Relaxed structures: I-42d ZnSnP2(110) on Fd-3m Si(100)

2 cells of ZnSnP2(110) on 6 of Si(100), with [1-10] along [011]; the film is strained by +2.1% and −3.5% in the plane and +0.0% along its normal. The learned potential PET-MAD placed the film on the substrate, for up to three pairs of terminations. DFT then relaxed up to 6 Å on each side of the interface, with the rest of the substrate held and the rest of the film rigid, and the same atoms of each slab alone.

The interface (12 H, 48 P, 102 Si, 24 Sn and 24 Zn atoms), relaxed in r2SCAN+rVV10:
210
Lattice="7.6806 0 0 0 11.5209 0 0 0 60.48" pbc="T T F"
H 1.923 1.66 6.741
H 5.763 1.66 6.741
H 1.923 5.5 6.741
H 5.763 5.5 6.741
H 1.923 9.34 6.741
H 5.763 9.34 6.741
H 1.915 3.691 7.891
H 5.755 3.691 7.891
H 1.915 7.531 7.891
H 5.755 7.531 7.891
H 1.915 11.371 7.891
H 5.755 11.371 7.891
Si 1.92 2.223 8.114
Si 5.76 2.223 8.114
Si 1.92 6.063 8.114
Si 5.76 6.063 8.114
Si 1.92 9.904 8.114
Si 5.76 9.904 8.114
Si 3.839 1.896 9.405
Si 7.679 1.896 9.405
Si 3.839 5.736 9.405
Si 7.679 5.736 9.405
Si 3.839 9.576 9.405
Si 7.679 9.576 9.405
Si 0 3.818 10.762
Si 3.841 3.818 10.762
Si 0 7.658 10.762
Si 3.841 7.658 10.762
Si 0 11.498 10.762
Si 3.841 11.498 10.762
Si 1.92 0.002 12.118
Si 5.76 0.002 12.118
Si 1.92 3.842 12.118
Si 5.76 3.842 12.118
Si 1.92 7.683 12.118
Si 5.76 7.683 12.118
Si 1.92 1.92 13.473
Si 5.76 1.92 13.473
Si 1.92 5.76 13.473
Si 5.76 5.76 13.473
Si 1.92 9.601 13.473
Si 5.76 9.601 13.473
Si 0 1.92 14.83
Si 3.84 1.92 14.83
Si 0 5.76 14.83
Si 3.84 5.76 14.83
Si 0 9.601 14.83
Si 3.84 9.601 14.83
Si 0 0 16.188
Si 3.84 0 16.188
Si 0 3.84 16.188
Si 3.84 3.84 16.188
Si 0 7.681 16.188
Si 3.84 7.681 16.188
Si 1.92 0 17.546
Si 5.76 0 17.546
Si 1.92 3.84 17.546
Si 5.76 3.84 17.546
Si 1.92 7.681 17.546
Si 5.76 7.681 17.546
Si 1.92 1.92 18.904
Si 5.76 1.92 18.904
Si 1.92 5.76 18.904
Si 5.76 5.76 18.904
Si 1.92 9.601 18.904
Si 5.76 9.601 18.904
Si 0 1.92 20.261
Si 3.84 1.92 20.261
Si 0 5.76 20.261
Si 3.84 5.76 20.261
Si 0 9.601 20.261
Si 3.84 9.601 20.261
Si 0 0 21.619
Si 3.84 0 21.619
Si 0 3.84 21.619
Si 3.84 3.84 21.619
Si 0 7.681 21.619
Si 3.84 7.681 21.619
Si 1.92 0 22.977
Si 5.76 0 22.977
Si 1.92 3.84 22.977
Si 5.76 3.84 22.977
Si 1.92 7.681 22.977
Si 5.76 7.681 22.977
Si 1.92 1.92 24.335
Si 5.76 1.92 24.335
Si 1.92 5.76 24.335
Si 5.76 5.76 24.335
Si 1.92 9.601 24.335
Si 5.76 9.601 24.335
Si 3.841 5.752 25.599
Si 3.84 1.905 25.711
Si 7.68 1.862 25.745
Si -0.001 5.773 25.722
Si 3.84 9.603 25.677
Si 0.001 9.655 25.729
Si 3.839 7.624 26.931
Si 7.673 3.813 27.049
Si 3.839 3.907 26.974
Si 7.679 7.732 27.059
Si 3.837 11.485 27.085
Si 0.003 11.504 27.253
Si 1.98 7.655 28.335
Si 5.7 7.657 28.341
Si 1.943 3.898 28.359
Si 5.727 3.907 28.368
Si 1.997 11.492 28.613
Si 5.684 11.511 28.597
Si 2.641 2.055 29.62
Si 5.075 2.058 29.647
Si 5.047 9.476 29.73
Si 1.788 5.784 29.759
Si 5.884 5.795 29.78
Si 2.599 9.447 29.76
Sn 7.633 0.341 31.414
Sn 3.801 6.554 31.445
Zn 0.046 6.832 31.363
P 5.792 8.367 31.609
P 1.905 8.408 31.679
P 1.941 1.998 31.753
P 5.816 2.152 31.755
Zn 3.949 1.003 32.354
P 7.563 5.377 33.359
Zn 5.772 3.821 33.493
Sn 1.884 3.859 33.513
P 3.938 5.276 33.623
Zn 1.812 9.506 33.733
Sn 5.822 9.597 33.815
P 3.7 10.854 33.82
P 0.107 11.061 33.843
P 5.846 2.441 35.486
Zn 3.825 6.615 35.589
Sn 7.668 6.607 35.595
P 1.998 8.07 35.564
Sn 3.81 0.988 35.696
Zn 7.664 0.972 35.667
P 1.789 2.47 35.657
P 5.657 8.059 35.765
P 3.736 5.257 37.524
P 7.576 11.017 37.524
Zn 1.906 3.791 37.615
Sn 5.746 3.781 37.617
Sn 1.906 9.541 37.617
Zn 5.746 9.551 37.615
P 0.076 5.256 37.709
P 3.916 11.016 37.709
P 1.995 2.377 39.513
P 5.835 8.137 39.513
Zn 3.825 0.91 39.607
Sn 7.665 0.902 39.607
Sn 3.825 6.662 39.607
Zn 7.665 6.671 39.607
P 5.655 2.376 39.7
P 1.815 8.137 39.7
P 7.576 5.257 41.504
P 3.736 11.017 41.504
Sn 1.906 3.781 41.597
Zn 5.746 3.791 41.595
Sn 5.746 9.541 41.597
Zn 1.906 9.551 41.595
P 3.916 5.256 41.689
P 0.076 11.016 41.689
P 5.835 2.377 43.493
P 1.995 8.137 43.493
Sn 3.825 0.902 43.587
Zn 7.665 0.91 43.586
Zn 3.825 6.671 43.586
Sn 7.665 6.662 43.587
P 1.815 2.376 43.679
P 5.655 8.137 43.679
P 3.736 5.257 45.484
P 7.576 11.017 45.484
Zn 1.906 3.791 45.575
Sn 5.746 3.781 45.577
Sn 1.906 9.541 45.577
Zn 5.746 9.551 45.575
P 0.076 5.256 45.669
P 3.916 11.016 45.669
P 1.995 2.377 47.473
P 5.835 8.137 47.473
Zn 3.825 0.91 47.566
Sn 7.665 0.902 47.566
Sn 3.825 6.662 47.566
Zn 7.665 6.671 47.566
P 5.655 2.376 47.659
P 1.815 8.137 47.659
Sn 1.901 3.787 49.543
Zn 5.752 3.806 49.533
P 7.58 5.278 49.458
Sn 5.741 9.547 49.543
Zn 1.912 9.566 49.533
P 3.74 11.038 49.458
P 3.911 5.274 49.673
P 0.071 11.035 49.673
P 5.88 2.359 51.432
P 2.04 8.12 51.432
Sn 3.845 0.932 51.563
P 1.805 2.368 51.622
Sn 0.005 6.692 51.563
P 5.645 8.128 51.622
Zn 7.676 0.841 51.69
Zn 3.835 6.602 51.69
Zn 1.971 4.162 53.09
Sn 5.674 4.167 53.121
Sn 1.834 9.928 53.121
Zn 5.811 9.923 53.09
P 0.057 5.38 53.712
P 3.898 11.14 53.712
P 3.748 5.429 53.777
P 7.589 11.189 53.777

The strained slab of I-42d ZnSnP2(110) alone (48 P, 24 Sn and 24 Zn atoms), relaxed in r2SCAN+rVV10:
96
Lattice="7.6806 0 0 0 11.5209 0 0 0 35.84" pbc="T T F"
P 5.638 2.553 6.728
P 1.799 8.313 6.728
P 1.986 2.505 6.799
P 5.827 8.266 6.799
Zn 3.872 1.29 7.446
Sn 7.583 1.319 7.404
Zn 0.033 7.05 7.446
Sn 3.744 7.08 7.404
Zn 5.76 3.702 8.833
Zn 1.919 9.462 8.833
Sn 1.917 3.822 8.941
P 7.546 5.25 8.89
Sn 5.757 9.582 8.941
P 3.706 11.01 8.89
P 3.973 5.234 9.062
P 0.133 10.995 9.062
P 5.832 2.381 10.842
P 1.992 8.141 10.842
Sn 3.808 0.91 10.972
Zn 7.674 0.917 10.975
P 1.807 2.404 11.042
Zn 3.834 6.678 10.975
Sn 7.649 6.671 10.972
P 5.647 8.165 11.042
Zn 1.901 3.789 12.945
Sn 5.742 3.78 12.947
P 3.731 5.256 12.854
Sn 1.901 9.54 12.947
Zn 5.741 9.55 12.945
P 7.571 11.016 12.854
P 0.071 5.255 13.039
P 3.912 11.015 13.039
P 1.99 2.376 14.843
P 5.83 8.136 14.843
Zn 3.82 0.909 14.936
Sn 7.661 0.901 14.936
Sn 3.82 6.661 14.936
Zn 7.66 6.669 14.936
P 5.65 2.375 15.029
P 1.81 8.136 15.029
P 7.571 5.256 16.833
P 3.731 11.016 16.833
Sn 1.901 3.78 16.926
Zn 5.741 3.789 16.925
Zn 1.901 9.55 16.925
Sn 5.742 9.54 16.926
P 3.912 5.255 17.018
P 0.071 11.015 17.018
P 5.83 2.376 18.823
P 1.99 8.136 18.823
Sn 3.82 0.901 18.916
Zn 7.66 0.909 18.916
Zn 3.82 6.669 18.916
Sn 7.661 6.661 18.916
P 1.81 2.375 19.009
P 5.65 8.136 19.009
P 3.731 5.256 20.813
P 7.571 11.016 20.813
Zn 1.901 3.789 20.904
Sn 5.742 3.78 20.906
Sn 1.901 9.54 20.906
Zn 5.741 9.55 20.904
P 0.071 5.255 20.998
P 3.912 11.015 20.998
P 1.99 2.376 22.802
P 5.83 8.136 22.802
Zn 3.82 0.909 22.896
Sn 7.661 0.901 22.896
Sn 3.82 6.661 22.896
Zn 7.66 6.669 22.896
P 5.65 2.375 22.989
P 1.81 8.136 22.989
P 7.576 5.277 24.787
P 3.735 11.037 24.787
Sn 1.896 3.786 24.872
Zn 5.747 3.805 24.862
Sn 5.737 9.546 24.872
Zn 1.907 9.565 24.862
P 3.907 5.273 25.003
P 0.066 11.034 25.003
P 5.876 2.358 26.761
P 2.035 8.118 26.761
Sn 3.841 0.931 26.893
Sn 0 6.691 26.893
Zn 7.671 0.84 27.019
P 1.8 2.367 26.952
Zn 3.831 6.601 27.019
P 5.64 8.127 26.952
Zn 1.966 4.161 28.42
Zn 5.806 9.922 28.42
Sn 5.669 4.166 28.45
Sn 1.829 9.927 28.45
P 0.053 5.379 29.041
P 3.893 11.139 29.041
P 3.744 5.428 29.106
P 7.584 11.188 29.106
